Relaxed structures: F-43m ScNiSb(100) on P4/nmm Bi2OS2(001)

4 cells of ScNiSb(100) on 5 of Bi2OS2(001), with [01-1] along [120]; the film is strained by +3.0% and +3.0% in the plane and −1.5% along its normal. The learned potential PET-MAD placed the film on the substrate, for up to three pairs of terminations. DFT then relaxed up to 6 Å on each side of the interface, with the rest of the substrate held and the rest of the film rigid, and the same atoms of each slab alone.

The interface (40 Bi, 32 Ni, 20 O, 40 S, 32 Sb and 32 Sc atoms), relaxed in r2SCAN+rVV10:
196
Lattice="3.9508 7.9017 0 -7.9017 3.9508 0 0 0 64" pbc="T T F"
S -3.947 1.98 7.029
S 0.004 1.979 7.029
S -3.947 5.93 7.029
S 0.004 5.93 7.029
S -3.947 9.881 7.029
Bi -5.934 3.952 7.372
Bi -1.984 3.952 7.372
Bi 1.967 3.952 7.372
Bi -1.984 7.903 7.372
Bi 1.967 7.903 7.372
S -5.926 3.952 9.857
S -1.975 3.952 9.857
S 1.976 3.952 9.857
S -1.975 7.903 9.857
S 1.976 7.903 9.857
Bi -3.951 1.975 11.192
Bi 0 1.975 11.192
Bi -3.951 5.926 11.192
Bi 0 5.926 11.192
Bi -3.951 9.877 11.192
O 0 0 12.447
O -1.975 1.975 12.447
O -3.951 3.951 12.447
O 0 3.951 12.447
O -5.926 5.926 12.447
O -1.975 5.926 12.447
O 1.975 5.926 12.447
O -3.951 7.902 12.447
O 0 7.902 12.447
O -1.975 9.877 12.447
Bi -5.926 3.951 13.702
Bi -1.975 3.951 13.702
Bi 1.975 3.951 13.702
Bi -1.975 7.902 13.702
Bi 1.975 7.902 13.702
S -3.951 1.975 15.053
S 0 1.975 15.053
S -3.951 5.926 15.053
S 0 5.926 15.053
S -3.951 9.877 15.053
Bi -3.951 1.975 17.557
Bi 0 1.975 17.557
Bi -3.951 5.926 17.557
Bi 0 5.926 17.557
Bi -3.951 9.877 17.557
S -5.926 3.951 17.918
S -1.975 3.951 17.918
S 1.975 3.951 17.918
S -1.975 7.902 17.918
S 1.975 7.902 17.918
S -3.951 1.975 20.896
S 0 1.975 20.896
S -3.951 5.926 20.896
S 0 5.926 20.896
S -3.951 9.877 20.896
Bi -5.926 3.951 21.257
Bi -1.975 3.951 21.257
Bi 1.975 3.951 21.257
Bi -1.975 7.902 21.257
Bi 1.975 7.902 21.257
S -5.926 3.951 23.761
S -1.975 3.951 23.761
S 1.975 3.951 23.761
S -1.975 7.902 23.761
S 1.975 7.902 23.761
Bi -3.951 1.975 25.112
Bi 0 1.975 25.112
Bi -3.951 5.926 25.112
Bi 0 5.926 25.112
Bi -3.951 9.877 25.112
O 0 0 26.367
O -1.975 1.975 26.367
O -3.951 3.951 26.367
O 0 3.951 26.367
O -5.926 5.926 26.367
O -1.975 5.926 26.367
O 1.975 5.926 26.367
O -3.951 7.902 26.367
O 0 7.902 26.367
O -1.975 9.877 26.367
Bi -5.926 3.951 27.622
Bi -1.975 3.951 27.622
Bi 1.975 3.951 27.622
Bi -1.975 7.902 27.622
Bi 1.975 7.902 27.622
S 0.015 2.095 28.995
S 0.027 9.816 28.967
S -4.016 5.857 29.105
S 0.013 5.957 29.126
S -3.96 9.89 29.056
Bi -0.538 0.618 30.96
Bi -3.446 9.027 31.393
Bi 0.08 4.817 31.452
Bi 0.365 9.47 31.472
S -5.88 3.308 31.699
Bi -4.166 5.823 31.698
S -2.535 3.884 32.316
S -1.389 7.326 32.42
S 2.266 6.063 32.565
S 0.642 2.153 32.675
Ni -5.789 4.538 33.533
Ni 0.279 6.475 33.608
Sc -3.478 3.558 34.822
Sc -1.763 7.587 34.93
Sc 2.397 5.511 35.013
Sb 1.236 8.486 35.046
Sc 0.122 1.719 35.057
Sb -0.62 4.632 35.132
Sb -4.674 6.431 35.059
Sb -2.632 10.549 35.086
Ni -2.661 5.569 36.51
Ni 3.256 7.54 36.549
Ni -0.68 9.529 36.51
Ni 1.328 3.578 36.571
Sb 0.31 1.613 38.039
Sb -3.624 3.585 37.978
Sb 2.305 5.559 38.03
Sc -4.613 6.543 38.036
Sb -1.67 7.553 37.999
Sc 1.29 8.531 38.027
Sc -2.645 10.518 38.04
Sc -0.665 4.589 38.053
Ni -1.656 2.604 39.517
Ni -5.607 4.58 39.517
Ni 0.319 6.555 39.517
Ni -3.632 8.53 39.517
Sc 0.319 1.616 41.012
Sc -3.632 3.592 41.012
Sb -0.669 4.58 41.012
Sc 2.294 5.567 41.012
Sb -4.62 6.555 41.012
Sc -1.656 7.543 41.012
Sb 1.307 8.53 41.012
Sb -2.644 10.506 41.012
Ni 1.307 3.592 42.506
Ni -2.644 5.567 42.506
Ni 3.282 7.543 42.506
Ni -0.669 9.518 42.506
Sb 0.319 1.616 44.001
Sb -3.632 3.592 44.001
Sc -0.669 4.58 44.001
Sb 2.294 5.567 44.001
Sc -4.62 6.555 44.001
Sb -1.656 7.543 44.001
Sc 1.307 8.53 44.001
Sc -2.644 10.506 44.001
Ni -1.656 2.604 45.495
Ni -5.607 4.58 45.495
Ni 0.319 6.555 45.495
Ni -3.632 8.53 45.495
Sc 0.319 1.616 46.99
Sc -3.632 3.592 46.99
Sb -0.669 4.58 46.99
Sc 2.294 5.567 46.99
Sb -4.62 6.555 46.99
Sc -1.656 7.543 46.99
Sb 1.307 8.53 46.99
Sb -2.644 10.506 46.99
Ni 1.307 3.592 48.484
Ni -2.644 5.567 48.484
Ni 3.282 7.543 48.484
Ni -0.669 9.518 48.484
Sb 0.319 1.616 49.979
Sb -3.632 3.592 49.979
Sc -0.669 4.58 49.979
Sb 2.294 5.567 49.979
Sc -4.62 6.555 49.979
Sb -1.656 7.543 49.979
Sc 1.307 8.53 49.979
Sc -2.644 10.506 49.979
Ni -1.656 2.604 51.473
Ni -5.607 4.58 51.473
Ni 0.319 6.555 51.473
Ni -3.632 8.53 51.473
Sb -0.663 4.585 52.932
Sb -4.616 6.552 52.933
Sb 1.31 8.527 52.933
Sb -2.639 10.511 52.932
Sc 0.321 1.622 52.97
Sc -3.625 3.592 52.971
Sc 2.301 5.567 52.971
Sc -1.654 7.548 52.97
Ni 1.313 3.596 54.413
Ni -2.639 5.571 54.413
Ni 3.287 7.546 54.413
Ni -0.663 9.522 54.413
Sc -0.65 4.604 55.864
Sc -4.622 6.539 55.869
Sc 1.305 8.515 55.869
Sc -2.625 10.53 55.864
Sb 0.384 1.593 56.01
Sb -3.682 3.627 56.009
Sb 2.244 5.603 56.009
Sb -1.591 7.519 56.01
Ni -1.653 2.608 56.996
Ni -3.629 8.534 56.996

The strained slab of F-43m ScNiSb(100) alone (32 Ni, 32 Sb and 32 Sc atoms), relaxed in r2SCAN+rVV10:
96
Lattice="3.9508 7.9017 0 -7.9017 3.9508 0 0 0 38.4" pbc="T T F"
Ni -5.617 4.587 7.726
Ni 0.309 6.562 7.726
Sb -0.711 4.527 8.677
Sb -4.601 6.624 8.677
Sb 1.325 8.6 8.677
Sb -2.687 10.454 8.677
Sc 0.281 1.638 8.811
Sc -3.622 3.59 8.81
Sc 2.306 5.565 8.81
Sc -1.693 7.564 8.81
Ni 1.295 3.6 10.275
Ni -2.655 5.576 10.275
Ni 3.271 7.552 10.275
Ni -0.68 9.526 10.275
Sb 0.305 1.627 11.748
Sb -3.639 3.599 11.747
Sc -0.674 4.599 11.713
Sb 2.288 5.575 11.747
Sc -4.635 6.555 11.713
Sb -1.67 7.554 11.747
Sc 1.292 8.53 11.713
Sc -2.65 10.525 11.713
Ni -1.665 2.614 13.222
Ni -5.616 4.59 13.222
Ni 0.31 6.565 13.222
Ni -3.641 8.54 13.222
Sc 0.31 1.626 14.716
Sc -3.641 3.602 14.716
Sb -0.678 4.59 14.716
Sc 2.285 5.577 14.716
Sb -4.628 6.565 14.716
Sc -1.665 7.553 14.716
Sb 1.298 8.54 14.716
Sb -2.653 10.516 14.716
Ni 1.298 3.602 16.211
Ni -2.653 5.577 16.211
Ni 3.273 7.553 16.211
Ni -0.678 9.528 16.211
Sb 0.31 1.626 17.705
Sb -3.641 3.602 17.705
Sc -0.678 4.59 17.705
Sb 2.285 5.577 17.705
Sc -4.628 6.565 17.705
Sb -1.665 7.553 17.705
Sc 1.298 8.54 17.705
Sc -2.653 10.516 17.705
Ni -1.665 2.614 19.2
Ni -5.616 4.59 19.2
Ni 0.31 6.565 19.2
Ni -3.641 8.54 19.2
Sc 0.31 1.626 20.694
Sc -3.641 3.602 20.694
Sb -0.678 4.59 20.694
Sc 2.285 5.577 20.694
Sb -4.628 6.565 20.694
Sc -1.665 7.553 20.694
Sb 1.298 8.54 20.694
Sb -2.653 10.516 20.694
Ni 1.298 3.602 22.189
Ni -2.653 5.577 22.189
Ni 3.273 7.553 22.189
Ni -0.678 9.528 22.189
Sb 0.31 1.626 23.683
Sb -3.641 3.602 23.683
Sc -0.678 4.59 23.683
Sb 2.285 5.577 23.683
Sc -4.628 6.565 23.683
Sb -1.665 7.553 23.683
Sc 1.298 8.54 23.683
Sc -2.653 10.516 23.683
Ni -1.665 2.614 25.178
Ni -5.616 4.59 25.178
Ni 0.31 6.565 25.178
Ni -3.641 8.54 25.178
Sb -0.672 4.595 26.636
Sb -4.625 6.562 26.638
Sb 1.301 8.537 26.638
Sb -2.648 10.521 26.636
Sc 0.312 1.632 26.674
Sc -3.634 3.602 26.675
Sc 2.292 5.577 26.675
Sc -1.663 7.558 26.674
Ni 1.304 3.606 28.118
Ni -2.648 5.581 28.117
Ni 3.278 7.556 28.117
Ni -0.672 9.532 28.118
Sc -0.659 4.614 29.569
Sc -4.63 6.549 29.574
Sc 1.296 8.525 29.574
Sc -2.634 10.54 29.569
Sb 0.375 1.603 29.714
Sb -3.691 3.637 29.713
Sb 2.236 5.613 29.713
Sb -1.6 7.529 29.714
Ni -1.662 2.618 30.7
Ni -3.637 8.544 30.7
